Relaxed point defects in CuInMg2Se4 (I-42m)

Each is one defect in a periodic cell, named by the atoms that it adds and removes. Nearby atoms may have rearranged, and its site needn't be the most stable one. Unless it was free, the lattice is the bulk crystal's, which may come from another functional.

Mg in place of one Se atom (Cu6In6Mg13Se23, charge +3, atomic moments summing to 0.5 μB), loosely relaxed in r2SCAN:
48
Lattice="2.9457 -8.8372 -5.861 2.9457 8.8372 -5.861 8.8372 -2.9457 5.861" pbc="T T T"
Mg 6.19 0.266 -9.237
Mg 5.796 -3.229 -8.893
Mg 9.566 -0.745 -7.8
Mg 5.186 3.669 -7.843
Se 7.186 -1.481 -7.49
Se 4.42 1.302 -7.527
Se 4.303 -4.422 -7.249
Cu 8.818 -3.007 -5.994
Cu 2.983 -2.891 -5.923
In 5.773 -6.021 -5.727
In 5.835 -0.036 -5.679
Se 10.185 -1.476 -4.645
Se 4.413 4.312 -4.599
Se 7.411 -4.317 -4.494
Se 7.422 1.574 -4.467
Se 13.286 -4.426 -4.448
Se 4.285 -1.569 -4.383
Mg 11.537 -3.035 -3.116
Mg 8.808 -5.893 -3.018
Mg 8.818 -0.007 -3.011
Mg 5.903 -2.944 -2.934
Mg 2.959 0.077 -2.922
Mg 5.839 2.924 -2.947
Se 10.454 1.437 -1.62
Se 7.324 4.542 -1.586
Se 10.356 -4.533 -1.481
Se 7.302 -1.36 -1.472
Se 10.39 -10.293 -1.415
Se 7.366 -7.26 -1.357
Se 1.487 -1.369 -1.376
Se 4.485 1.415 -1.385
Se 4.523 -4.392 -1.313
Cu 11.482 5.62 -0.285
Cu 11.788 0.028 -0.168
In 8.788 2.867 -0.208
In 8.889 -2.888 -0.102
Cu 5.922 -5.88 0.03
Cu 5.971 0.066 -0.022
In 9.01 -8.652 0.134
In 3.113 -2.763 0.175
Se 7.363 -4.422 1.346
Se 10.466 -1.367 1.325
Se 7.366 1.444 1.388
Se 10.571 -7.228 1.558
Se 4.557 -1.193 1.578
Mg 8.899 -5.725 2.837
Mg 6.029 -2.91 2.83
Mg 8.897 -0.012 2.857

Mg in place of one Se atom (Cu6In6Mg13Se23, charge +1, atomic moments summing to 0.4 μB), loosely relaxed in r2SCAN:
48
Lattice="2.9457 -8.8372 -5.861 2.9457 8.8372 -5.861 8.8372 -2.9457 5.861" pbc="T T T"
Mg 5.948 -2.975 -8.704
Mg 5.957 2.904 -8.727
Se 7.459 -1.472 -7.282
Se 4.424 -4.351 -7.232
Se 4.375 1.572 -7.248
Cu 3.024 -2.926 -5.874
Cu 8.842 -2.909 -5.861
In 5.919 0.037 -5.8
In 11.761 0.072 -5.774
Cu 2.966 2.976 -5.841
In 5.944 5.858 -5.791
In 5.771 -6.086 -5.599
Mg 3.562 -8.151 -5.199
Se 7.457 -4.322 -4.45
Se 13.364 -4.334 -4.388
Se 4.375 -1.519 -4.398
Se 10.248 -1.522 -4.411
Se 7.477 1.592 -4.398
Se 4.371 4.359 -4.403
Mg 5.892 -8.736 -2.867
Mg 8.878 -5.796 -2.939
Mg 5.973 -2.904 -2.939
Mg 11.795 -2.886 -2.887
Mg 8.858 0.038 -2.901
Mg 3.051 0.101 -2.932
Mg 5.922 2.968 -2.881
Se 10.446 -10.312 -1.375
Se 7.34 -7.218 -1.416
Se 4.541 -4.453 -1.434
Se 10.439 -4.466 -1.407
Se 7.328 -1.364 -1.397
Se 1.46 -1.31 -1.357
Se 4.535 1.459 -1.404
Se 10.437 1.453 -1.426
Se 7.348 4.55 -1.419
Cu 10.921 5.053 -0.82
Cu 5.927 -5.837 0.044
In 8.893 -2.906 -0.007
Cu 5.915 0.05 -0.004
In 8.809 2.917 -0.002
Se 10.497 -7.302 1.449
Se 10.417 -1.371 1.446
Se 4.46 -1.301 1.444
Se 7.352 -4.434 1.478
Se 7.309 1.416 1.472
Mg 8.921 -5.88 2.916
Mg 5.891 -2.871 2.903
Mg 8.95 0.094 2.933

Mg in place of one Se atom (Cu6In6Mg13Se23, charge -1, atomic moments summing to 0.6 μB), loosely relaxed in r2SCAN:
48
Lattice="2.9457 -8.8372 -5.861 2.9457 8.8372 -5.861 8.8372 -2.9457 5.861" pbc="T T T"
Mg 6.002 -2.862 -8.779
Mg 8.538 0.277 -8.704
Mg 6.1 2.616 -8.697
Se 4.382 -4.15 -7.38
Se 7.491 -1.515 -7.192
Se 4.339 1.529 -7.157
In 5.732 -6.084 -5.923
Cu 2.955 -2.976 -5.796
Cu 8.881 -2.961 -5.789
In 5.917 -0.019 -5.761
Cu 2.956 3.007 -5.787
Mg 3.754 -8.004 -5.246
Se 7.418 -4.413 -4.523
Se 13.335 -4.305 -4.432
Se 4.358 -1.567 -4.362
Se 7.528 1.549 -4.401
Se 4.404 4.406 -4.414
Se 10.269 -1.551 -4.347
Mg 8.806 -5.85 -2.961
Mg 5.96 -3.029 -2.967
Mg 6.003 3.021 -2.963
Mg 8.85 -0.015 -2.862
Mg 3.063 0.115 -2.94
Mg 11.798 -2.932 -2.836
Se 4.69 1.436 -1.548
Se 10.471 -10.239 -1.396
Se 7.277 -7.22 -1.422
Se 4.578 -4.572 -1.448
Se 10.382 -4.522 -1.39
Se 7.274 -1.433 -1.399
Se 1.442 -1.251 -1.388
Se 10.425 1.438 -1.419
Se 7.38 4.583 -1.441
Cu 10.981 5.219 -0.768
In 3.075 -2.928 -0.012
In 8.859 -2.939 0.005
Cu 5.831 -0.027 0.023
In 8.794 2.922 0.019
In 8.826 -8.716 0.108
Cu 5.976 -5.837 0.073
Se 10.383 -1.374 1.447
Se 7.258 1.384 1.445
Se 7.338 -4.425 1.532
Se 10.564 -7.369 1.601
Se 4.367 -1.208 1.556
Mg 5.899 -2.763 2.922
Mg 8.946 0.155 2.915
Mg 8.948 -5.88 2.958

Mg in place of one Cu atom (Cu5In6Mg13Se24, charge +1), relaxed in r2SCAN:
48
Lattice="2.9457 -8.8372 -5.861 2.9457 8.8372 -5.861 8.8372 -2.9457 5.861" pbc="T T T"
Mg 5.902 -2.972 -8.762
Mg 8.866 -0.016 -8.753
Mg 5.873 2.975 -8.75
Se 4.337 -4.353 -7.285
Se 7.433 -1.544 -7.301
Se 4.347 1.542 -7.292
In 5.948 -5.846 -5.894
Cu 2.944 -2.936 -5.856
Cu 8.826 -2.94 -5.855
In 5.9 0.002 -5.861
Cu 8.834 2.947 -5.851
In 11.739 0.045 -5.823
In 5.925 5.848 -5.823
Se 4.41 -7.371 -4.376
Se 13.254 -4.408 -4.383
Se 7.446 -4.335 -4.419
Se 4.36 -1.55 -4.443
Se 10.236 -1.549 -4.432
Se 7.439 1.545 -4.43
Se 4.332 4.342 -4.432
Mg 2.984 0.014 -2.977
Mg 11.758 2.914 -2.97
Mg 8.795 5.876 -2.971
Mg 8.843 -5.884 -2.931
Mg 5.894 -2.936 -2.931
Mg 11.744 -2.93 -2.889
Mg 8.826 -0.008 -2.935
Mg 5.889 2.938 -2.945
Se 10.312 -10.314 -1.497
Se 1.461 -1.463 -1.494
Se 7.294 -7.275 -1.43
Se 4.503 -4.485 -1.428
Se 10.37 -4.494 -1.42
Se 7.294 -1.404 -1.433
Se 4.493 1.397 -1.439
Se 10.382 1.392 -1.44
Se 7.273 4.499 -1.443
In 8.785 2.906 -0.056
In 8.829 -2.947 0.001
Cu 5.895 -0.01 -0.009
Cu 11.775 -0.013 0.006
Se 10.394 -7.297 1.427
Se 7.286 -4.487 1.437
Se 4.476 -1.386 1.419
Se 10.377 -1.407 1.434
Se 7.275 1.404 1.42
Mg 8.856 0.036 2.884
Mg 8.832 -2.942 5.855

In in place of one Se atom (Cu6In7Mg12Se23, charge +1), relaxed in r2SCAN:
48
Lattice="2.9457 -8.8372 -5.861 2.9457 8.8372 -5.861 8.8372 -2.9457 5.861" pbc="T T T"
Mg 5.916 -3.119 -8.658
Mg 5.103 3.557 -7.932
Se 7.486 -1.424 -7.479
Se 4.29 1.318 -7.24
Se 4.5 -4.562 -7.083
Cu 8.808 -2.891 -5.991
Cu 3.087 -3.024 -5.875
Cu 2.996 2.919 -5.913
In 5.988 -0.099 -5.8
In 11.735 0.027 -5.848
Cu 8.818 2.965 -5.84
In 5.943 -6.285 -5.379
Se 7.534 -4.294 -4.466
Se 10.255 -1.603 -4.485
Se 4.392 4.328 -4.47
In 3.06 -7.383 -4.369
Se 13.287 -4.568 -4.387
Se 4.399 -1.587 -4.4
Se 7.481 1.518 -4.426
Mg 5.965 -8.587 -3.049
Mg 8.899 -5.835 -2.969
Mg 11.718 -3.078 -2.984
Mg 8.874 -0.06 -2.958
Mg 5.953 -3.006 -2.939
Mg 3.05 0.043 -2.935
Mg 5.903 2.898 -2.929
Se 10.378 -10.347 -1.455
Se 1.455 -1.404 -1.454
Se 10.453 1.386 -1.515
Se 7.321 4.464 -1.467
Se 7.336 -7.199 -1.42
Se 10.444 -4.574 -1.37
Se 4.439 -4.463 -1.386
Se 7.344 -1.436 -1.447
Se 4.545 1.4 -1.42
Cu 11.385 5.449 -0.322
Cu 5.965 0.002 -0.057
In 8.789 2.822 -0.066
In 8.917 -2.934 -0.029
In 3.016 -2.839 0.126
Se 7.282 -4.414 1.385
Se 10.434 -1.396 1.431
Se 10.427 -7.309 1.464
Se 4.544 -1.289 1.461
Se 7.331 1.346 1.467
Mg 8.795 -5.793 2.848
Mg 5.875 -2.934 2.918
Mg 8.967 0.04 2.974

In in place of one Se atom (Cu6In7Mg12Se23, charge +3), loosely relaxed in r2SCAN:
48
Lattice="2.9457 -8.8372 -5.861 2.9457 8.8372 -5.861 8.8372 -2.9457 5.861" pbc="T T T"
In 6.495 0.635 -9.774
Mg 5.759 -3.099 -8.936
Mg 9.278 -0.446 -8.182
Mg 5.463 3.413 -8.193
Se 7.22 -1.606 -7.39
Se 4.321 1.353 -7.401
Se 4.3 -4.356 -7.238
In 6.311 -5.499 -6.175
Cu 8.775 -2.951 -5.988
Cu 2.978 -2.857 -5.836
In 5.842 -0.047 -5.76
Cu 8.867 2.961 -5.772
In 5.935 5.956 -5.71
Se 13.187 -4.43 -4.458
Se 10.184 -1.54 -4.545
Se 7.449 1.5 -4.479
Se 4.336 4.282 -4.511
Se 7.499 -4.255 -4.338
Se 4.306 -1.534 -4.343
Mg 11.577 -3.025 -3.017
Mg 8.83 -0.035 -2.965
Mg 5.917 2.9 -3.026
Mg 8.862 -5.937 -2.921
Mg 5.859 -2.901 -2.863
Mg 2.928 0.078 -2.91
Se 10.411 1.397 -1.537
Se 7.258 4.493 -1.525
Se 10.368 -10.311 -1.418
Se 10.353 -4.528 -1.405
Se 1.462 -1.389 -1.383
Se 7.311 -1.383 -1.417
Se 4.566 1.389 -1.404
Se 7.339 -7.247 -1.333
Se 4.534 -4.427 -1.294
Cu 11.412 5.548 -0.339
Cu 11.811 -0.032 -0.154
In 8.746 2.841 -0.169
In 8.854 -2.925 -0.005
Cu 5.995 0.014 0.042
In 8.899 -8.768 0.125
Se 7.326 -4.449 1.441
Se 10.442 -1.373 1.374
Se 10.48 -7.25 1.48
Se 4.524 -1.301 1.49
Se 7.345 1.406 1.456
Mg 8.86 -5.816 2.908
Mg 5.937 -2.937 2.911
Mg 8.897 -0.043 2.893

In in place of one Se atom (Cu6In7Mg12Se23, charge -1), relaxed in r2SCAN:
48
Lattice="2.9457 -8.8372 -5.861 2.9457 8.8372 -5.861 8.8372 -2.9457 5.861" pbc="T T T"
Mg 5.895 -2.861 -8.864
Mg 8.692 0.354 -8.415
Mg 6.088 2.783 -8.325
Se 4.415 -4.267 -7.386
Se 7.444 -1.555 -7.253
Se 4.266 1.469 -7.143
Cu 8.911 -2.954 -5.868
In 5.895 -5.998 -5.842
Cu 2.986 -3.046 -5.841
In 5.874 -0.087 -5.792
In 3.994 -7.622 -4.626
Se 13.272 -4.361 -4.572
Se 7.476 1.505 -4.453
Se 4.34 4.407 -4.478
Se 7.526 -4.32 -4.448
Se 4.346 -1.618 -4.375
Se 10.299 -1.569 -4.407
Mg 2.991 0.04 -2.961
Mg 5.92 2.98 -3.038
Mg 8.87 -5.867 -2.948
Mg 5.957 -3.006 -2.942
Mg 11.829 -3.001 -2.926
Mg 8.834 -0.055 -2.928
Se 10.278 -10.337 -1.654
Se 1.374 -1.439 -1.613
Se 4.598 1.422 -1.583
Se 10.37 1.399 -1.498
Se 7.298 4.524 -1.539
Se 10.428 -4.529 -1.385
Se 7.281 -1.422 -1.399
Se 4.559 -4.358 -1.251
Se 7.484 -7.214 -1.243
In 8.76 2.918 -0.063
In 8.863 -2.961 -0.002
In 2.887 -2.784 0.013
Cu 5.798 -0.02 -0.019
Cu 11.704 0.058 0.035
In 8.993 -8.905 0.082
Cu 5.958 -5.86 0.084
Se 10.359 -1.388 1.444
Se 7.24 1.378 1.39
Se 7.33 -4.44 1.502
Se 4.226 -1.112 1.498
Se 10.656 -7.519 1.553
Mg 8.913 -6.027 2.812
Mg 5.731 -2.819 2.762
Mg 8.871 0.099 2.908
Cu 8.614 -3.079 5.473

In in place of one Se atom (Cu6In7Mg12Se23, charge -3), loosely relaxed in r2SCAN:
48
Lattice="2.9457 -8.8372 -5.861 2.9457 8.8372 -5.861 8.8372 -2.9457 5.861" pbc="T T T"
Mg 5.972 -2.807 -8.774
Mg 5.569 3.048 -8.768
Mg 8.916 -0.15 -8.736
Se 4.372 -4.237 -7.426
Se 7.538 -1.651 -7.098
Se 4.209 1.583 -7.059
Cu 3.025 -2.872 -5.953
In 5.981 0.047 -5.894
Cu 8.811 2.867 -5.922
In 5.501 -6.174 -5.7
Cu 8.908 -3.077 -5.652
Se 13.473 -4.194 -4.482
Se 4.425 -1.524 -4.46
Se 7.39 -4.496 -4.444
Se 7.462 1.565 -4.358
Se 4.347 4.4 -4.386
Se 10.294 -1.555 -4.343
In 3.903 -7.788 -4.104
Mg 5.892 -3.069 -3.004
Mg 3.028 0.024 -2.982
Mg 8.738 -5.969 -2.907
Mg 11.899 -2.901 -2.897
Mg 8.865 -0.01 -2.888
Mg 5.886 2.989 -2.883
Mg 11.671 3.014 -2.891
Se 10.403 -10.359 -1.502
Se 4.451 -4.611 -1.509
Se 10.364 -4.482 -1.51
Se 1.503 -1.45 -1.54
Se 7.268 -1.466 -1.493
Se 4.483 1.438 -1.504
Se 10.34 1.44 -1.383
Se 7.323 4.513 -1.421
Se 7.322 -7.417 -1.343
Cu 5.817 -0.032 -0.142
In 3.037 -2.987 -0.01
In 8.822 -2.977 -0.035
In 9.002 -8.826 0.142
Cu 11.651 0.09 0.178
In 8.754 2.954 0.252
Se 7.229 -4.5 1.376
Se 4.588 -1.456 1.41
Se 10.357 -6.989 1.452
Se 10.286 -1.44 1.48
Se 7.107 1.246 1.48
Mg 5.908 -2.959 2.935
Mg 8.825 0.091 2.936
Cu 8.801 -3.09 5.49

In in place of one Se atom (Cu6In7Mg12Se23, charge +2, atomic moments summing to 0.6 μB), relaxed in r2SCAN:
48
Lattice="2.9457 -8.8372 -5.861 2.9457 8.8372 -5.861 8.8372 -2.9457 5.861" pbc="T T T"
Mg 5.91 -3.102 -8.825
Mg 9.036 -0.135 -8.49
Mg 4.954 3.729 -7.682
Se 4.417 1.305 -7.4
Se 7.409 -1.626 -7.335
Se 4.395 -4.402 -7.249
Cu 8.845 -3.027 -5.912
Cu 3.01 -2.997 -5.839
In 5.935 -0.114 -5.786
In 11.753 0.005 -5.793
Cu 8.765 2.977 -5.822
In 5.867 -5.983 -5.683
Se 4.415 4.291 -4.56
Se 10.238 -1.628 -4.473
In 3.287 -7.185 -4.353
Se 13.306 -4.499 -4.434
Se 7.482 -4.342 -4.401
Se 4.343 -1.586 -4.388
Se 7.448 1.497 -4.432
Mg 8.892 -5.907 -2.964
Mg 11.703 -3.105 -2.982
Mg 8.866 -0.062 -2.971
Mg 5.9 -2.984 -2.917
Mg 2.987 0.024 -2.931
Mg 5.887 2.887 -2.937
Se 10.507 1.365 -1.565
Se 7.311 -1.409 -1.459
Se 7.335 4.439 -1.486
Se 10.407 -10.305 -1.438
Se 7.329 -7.215 -1.356
Se 10.398 -4.578 -1.381
Se 4.421 -4.451 -1.378
Se 1.441 -1.432 -1.433
Se 4.477 1.407 -1.404
Cu 11.467 5.592 -0.253
In 8.877 -2.929 -0.062
Cu 11.842 -0.136 -0.133
Cu 5.972 0.056 -0.075
In 8.865 2.838 -0.105
In 3.076 -2.796 0.153
Se 7.282 -4.423 1.377
Se 10.438 -1.413 1.383
Se 7.358 1.38 1.408
Se 10.532 -7.434 1.513
Se 4.584 -1.242 1.494
Mg 8.832 -5.798 2.79
Mg 5.921 -2.94 2.944
Mg 8.943 0.028 2.889

In in place of one Se atom (Cu6In7Mg12Se23, charge -2, atomic moments summing to 0.4 μB), loosely relaxed in r2SCAN:
48
Lattice="2.9457 -8.8372 -5.861 2.9457 8.8372 -5.861 8.8372 -2.9457 5.861" pbc="T T T"
Mg 5.909 -2.849 -8.809
Mg 8.907 -0.094 -8.582
Mg 5.746 2.98 -8.563
Se 4.355 -4.263 -7.407
Se 7.474 -1.656 -7.144
Se 4.218 1.519 -7.109
Cu 2.983 -2.944 -5.904
In 5.935 -0.008 -5.856
In 5.633 -6.118 -5.79
Cu 8.82 2.928 -5.839
Cu 8.921 -3.049 -5.72
Se 7.418 -4.435 -4.464
Se 13.396 -4.247 -4.518
Se 4.376 -1.563 -4.438
Se 10.287 -1.554 -4.367
Se 7.45 1.541 -4.39
Se 4.341 4.396 -4.413
In 4.016 -7.758 -4.23
Mg 5.909 -3.043 -2.994
Mg 3.001 0.02 -2.974
Mg 8.763 -5.929 -2.944
Mg 11.842 -2.967 -2.913
Mg 8.848 -0.019 -2.899
Mg 11.744 2.937 -2.932
Mg 5.894 2.982 -2.923
Se 10.336 -10.329 -1.511
Se 10.364 -4.519 -1.465
Se 7.27 -1.456 -1.469
Se 1.438 -1.425 -1.538
Se 4.516 1.418 -1.529
Se 4.489 -4.492 -1.393
Se 10.343 1.427 -1.414
Se 7.325 4.495 -1.445
Se 7.323 -7.314 -1.325
Cu 5.821 -0.039 -0.104
In 8.837 -2.964 -0.031
In 2.964 -2.898 0.015
In 8.925 -8.818 0.097
Cu 11.676 0.073 0.115
In 8.763 2.931 0.163
Se 7.287 -4.486 1.425
Se 7.144 1.291 1.45
Se 10.44 -7.218 1.501
Se 4.504 -1.385 1.456
Se 10.308 -1.417 1.467
Mg 5.882 -2.947 2.91
Mg 8.815 0.078 2.931
Cu 8.763 -3.015 5.542

In in place of one Cu atom (Cu5In7Mg12Se24, charge +2), relaxed in r2SCAN:
48
Lattice="2.9457 -8.8372 -5.861 2.9457 8.8372 -5.861 8.8372 -2.9457 5.861" pbc="T T T"
In 5.89 0.003 -11.717
Mg 5.933 -2.992 -8.737
Mg 8.887 -0.056 -8.721
Mg 5.832 3 -8.718
Se 4.324 -4.336 -7.282
Se 7.424 -1.543 -7.286
Se 4.349 1.537 -7.281
In 5.991 -5.8 -5.946
Cu 2.941 -2.915 -5.852
Cu 8.813 -2.945 -5.853
Cu 8.827 2.937 -5.851
In 5.896 0.002 -5.843
In 11.694 0.087 -5.775
In 5.97 5.802 -5.773
Se 13.214 -4.444 -4.359
Se 7.443 -4.328 -4.407
Se 4.352 -1.552 -4.434
Se 10.221 -1.557 -4.437
Se 7.442 1.543 -4.431
Se 4.323 4.33 -4.431
Se 4.446 -7.33 -4.346
Mg 3.012 0.055 -3.004
Mg 5.891 2.928 -2.954
Mg 11.719 2.898 -2.994
Mg 8.784 5.831 -2.994
Mg 8.847 -5.876 -2.934
Mg 5.892 -2.921 -2.928
Mg 11.716 -2.891 -2.86
Mg 8.817 -0.012 -2.939
Se 10.286 -10.28 -1.519
Se 1.497 -1.493 -1.516
Se 7.29 -7.267 -1.444
Se 4.512 -4.49 -1.439
Se 10.375 -4.498 -1.428
Se 7.296 -1.402 -1.435
Se 4.509 1.391 -1.432
Se 10.388 1.377 -1.445
Se 7.257 4.502 -1.445
In 8.741 2.857 -0.116
In 8.83 -2.947 -0.018
Cu 5.914 -0.014 -0.008
Cu 11.775 -0.02 0.002
Se 10.401 -7.277 1.429
Se 7.288 -4.49 1.413
Se 4.5 -1.379 1.427
Se 10.378 -1.411 1.418
Se 7.273 1.398 1.432
Mg 8.901 0.055 2.854

In in place of one Cu atom (Cu5In7Mg12Se24, charge +1, atomic moments summing to 0.7 μB), relaxed in r2SCAN:
48
Lattice="2.9457 -8.8372 -5.861 2.9457 8.8372 -5.861 8.8372 -2.9457 5.861" pbc="T T T"
Mg 5.92 -3.002 -8.738
Mg 8.9 -0.021 -8.732
Mg 5.866 2.999 -8.73
Se 4.345 -4.356 -7.264
Se 7.445 -1.542 -7.311
Se 4.35 1.544 -7.292
In 5.988 -5.816 -5.882
Cu 2.945 -2.926 -5.854
Cu 8.842 -2.921 -5.863
In 5.911 0 -5.875
In 11.704 0.098 -5.823
Cu 8.824 2.946 -5.807
In 5.96 5.798 -5.828
Se 4.381 -1.551 -4.46
Se 7.482 -4.302 -4.414
Se 10.245 -1.533 -4.435
Se 7.433 1.532 -4.417
Se 4.332 4.332 -4.437
Se 4.497 -7.29 -4.3
Se 13.138 -4.525 -4.276
Mg 3.024 0.032 -3.009
Mg 11.751 2.882 -2.986
Mg 8.765 5.873 -2.99
Mg 8.844 -5.88 -2.928
Mg 5.897 -2.936 -2.933
Mg 11.713 -2.913 -2.86
Mg 8.827 -0.016 -2.932
Mg 5.888 2.936 -2.948
Se 10.2 -10.184 -1.599
Se 1.583 -1.572 -1.595
Se 7.267 -7.231 -1.421
Se 4.54 -4.509 -1.427
Se 10.358 -4.493 -1.402
Se 7.293 -1.408 -1.432
Se 4.499 1.404 -1.438
Se 10.377 1.386 -1.435
Se 7.266 4.501 -1.448
In 8.735 2.868 -0.069
In 8.814 -2.951 0.012
Cu 5.884 -0.027 -0.023
Cu 11.772 -0.019 0.004
In 11.753 5.876 -0.026
Se 10.403 -7.301 1.416
Se 4.459 -1.393 1.401
Se 10.373 -1.408 1.434
Se 7.236 1.383 1.415
Se 7.284 -4.486 1.46
Mg 8.878 0.079 2.858

In in place of one Mg atom (Cu6In7Mg11Se24, charge -1), loosely relaxed in r2SCAN:
48
Lattice="2.9457 -8.8372 -5.861 2.9457 8.8372 -5.861 8.8372 -2.9457 5.861" pbc="T T T"
Mg 8.746 0.029 -8.852
Mg 5.899 -2.934 -8.807
In 5.824 2.991 -8.719
Se 4.363 -4.329 -7.33
Se 7.427 -1.539 -7.309
Se 4.153 1.355 -7.05
In 5.942 -5.916 -5.958
Cu 8.837 -2.937 -5.87
In 5.852 -0.105 -5.779
Cu 2.89 2.945 -5.746
Cu 8.906 2.905 -5.747
Se 4.397 -7.508 -4.646
Se 7.428 -4.343 -4.475
Se 10.24 -1.535 -4.45
Se 13.318 -4.331 -4.426
Se 7.457 1.488 -4.422
Se 4.379 4.378 -4.421
Se 4.33 -1.674 -4.34
Mg 8.782 -5.897 -2.966
Mg 5.94 2.947 -2.983
Mg 5.976 -2.947 -2.869
Mg 11.747 -2.949 -2.925
Mg 2.967 -0.041 -2.913
Mg 8.896 0.011 -2.918
Se 7.162 -7.251 -1.529
Se 10.324 -4.495 -1.49
Se 1.422 -1.455 -1.453
Se 4.578 1.378 -1.512
Se 7.298 4.497 -1.454
Se 10.351 -10.375 -1.45
Se 7.368 -1.36 -1.413
Se 10.423 1.402 -1.4
Se 4.717 -4.352 -1.21
In 8.724 -8.809 -0.124
Cu 11.791 -5.852 -0.055
Cu 11.74 5.827 -0.066
In 8.862 -2.954 0.021
In 3.005 -2.894 0.033
Cu 5.906 -0.001 0.011
In 8.844 2.96 -0.014
Se 10.219 -7.171 1.183
Se 7.3 1.422 1.431
Se 7.336 -4.472 1.502
Se 10.35 -1.419 1.531
Se 4.507 -1.33 1.489
Mg 8.866 -5.926 2.917
Mg 5.891 -2.929 2.92
Mg 8.807 0.017 2.963

In in place of one Mg atom (Cu16In17Mg31Se64, charge +1), relaxed in r2SCAN:
128
Lattice="0 -11.7829 -11.722 -11.7829 0 -11.722 11.7829 0 -11.722" pbc="T T T"
Se -1.575 -10.254 -30.695
Cu 2.971 -8.863 -29.281
Se -4.35 -10.251 -27.874
Se 1.545 -10.239 -27.856
Se -1.552 -7.439 -27.855
Mg -2.947 -11.781 -26.364
Mg -0.003 -8.839 -26.351
Mg 5.88 -8.843 -26.378
Mg 2.942 -5.896 -26.362
Se -7.283 -10.394 -24.879
Se -1.401 -10.388 -24.87
Se 4.494 -10.385 -24.87
Se -4.5 -7.294 -24.869
Se 1.396 -7.291 -24.87
Se -1.398 -4.495 -24.874
In 8.794 -8.883 -23.496
In -2.945 -8.836 -23.446
In 2.941 -8.843 -23.446
Cu -5.887 -5.886 -23.44
Cu -0.004 -5.895 -23.44
Cu 5.879 -5.891 -23.441
In 2.943 -2.955 -23.446
Se -10.359 -10.405 -22.05
Se -4.486 -10.381 -22.01
Se 1.399 -10.381 -22.008
Se 7.282 -10.381 -22.002
Se -7.289 -7.297 -22.002
Se -1.405 -7.296 -22.008
Se 4.481 -7.296 -22.01
Se -4.488 -4.485 -22.005
Se 1.402 -4.492 -22.009
Se -1.407 -1.413 -22.01
Mg -2.947 -11.78 -20.51
Mg -5.875 -8.844 -20.509
Mg -0.003 -8.838 -20.512
Mg 5.869 -8.834 -20.51
In 11.781 -8.84 -20.516
Mg -2.944 -5.893 -20.515
Mg 2.941 -5.897 -20.511
Mg 8.802 -5.871 -20.482
Mg -0.008 -2.963 -20.517
Mg -5.895 -2.948 -20.51
Mg 5.888 -2.947 -20.513
Mg 2.975 -0.023 -20.483
Se -7.431 -10.238 -19.013
Se -1.55 -10.235 -19.014
Se 4.335 -10.238 -19.014
Se -10.214 -7.425 -18.972
Se -4.34 -7.44 -19.014
Se 1.546 -7.442 -19.015
Se 7.425 -7.44 -19.014
Se -7.445 -4.347 -19.007
Se -1.551 -4.347 -19.014
Se 4.344 -4.348 -19.017
Se 1.547 -1.559 -19.021
Se -4.342 -1.549 -19.01
Cu -2.946 -8.84 -17.583
Cu 2.941 -8.837 -17.583
Cu 8.809 -8.815 -17.562
In -5.884 -5.893 -17.593
In 0.001 -5.894 -17.594
In 5.881 -5.886 -17.577
Cu -2.948 -2.955 -17.582
Cu 2.951 -2.954 -17.582
Cu 8.826 -2.941 -17.58
In 5.896 -0.008 -17.577
In 11.738 -5.856 -17.541
In 0.04 -0.041 -17.543
Se 1.54 -10.243 -16.153
Se -7.439 -7.426 -16.15
Se -1.545 -7.431 -16.153
Se 1.536 -4.347 -16.153
Se -4.351 -10.239 -16.147
Se 4.345 -7.436 -16.146
Se -4.353 -4.35 -16.146
Se 7.43 -4.35 -16.147
Se -10.238 -4.345 -16.142
Se -7.435 -1.543 -16.147
Se -1.551 -1.549 -16.143
Se 4.345 -1.544 -16.148
Mg -0.003 -8.837 -14.675
Mg 5.897 -8.834 -14.658
Mg -2.946 -5.894 -14.66
Mg 2.946 -5.879 -14.664
Mg -5.894 -2.946 -14.652
Mg 8.829 -0.014 -14.664
Mg 8.821 -5.886 -14.636
Mg 0.001 -2.956 -14.645
Mg 5.886 -2.947 -14.65
Mg 11.775 -2.938 -14.645
Mg 2.954 -0.009 -14.636
Se -1.395 -10.392 -13.166
Se -4.504 -7.283 -13.155
Se 1.389 -7.285 -13.164
Se -7.292 -4.493 -13.154
Se 4.491 -4.498 -13.151
Se -10.379 -1.396 -13.15
Se -4.495 -1.401 -13.154
Se 1.392 -1.401 -13.151
Se 7.286 -1.398 -13.152
Se -1.408 -4.499 -13.148
In 2.985 -8.795 -11.775
Cu 0.018 -5.871 -11.734
In 8.828 -2.953 -11.736
In -2.946 -2.939 -11.722
In 2.95 -2.943 -11.734
Cu -5.883 -0.003 -11.72
Cu -0.001 -0.002 -11.717
Cu 5.881 -0.011 -11.719
Cu 11.759 -0.023 -11.74
Se -1.429 -7.272 -10.325
Se -4.49 -4.491 -10.292
Se 1.401 -4.481 -10.284
Se -7.299 -1.401 -10.293
Se -1.407 -1.401 -10.284
Se 4.482 -1.41 -10.282
Mg 2.964 -5.864 -8.817
Mg 0.002 -2.932 -8.79
Mg 2.938 -0.001 -8.793
Mg 8.813 -0.031 -8.819
Se -1.553 -4.337 -7.295
Se -4.35 -1.547 -7.295
Se 1.547 -1.547 -7.29
Cu 2.944 -2.94 -5.858
In -0.004 0 -5.871
In 5.88 -0.002 -5.873
Se -1.542 -1.546 -4.431
Mg 2.94 0 -2.94
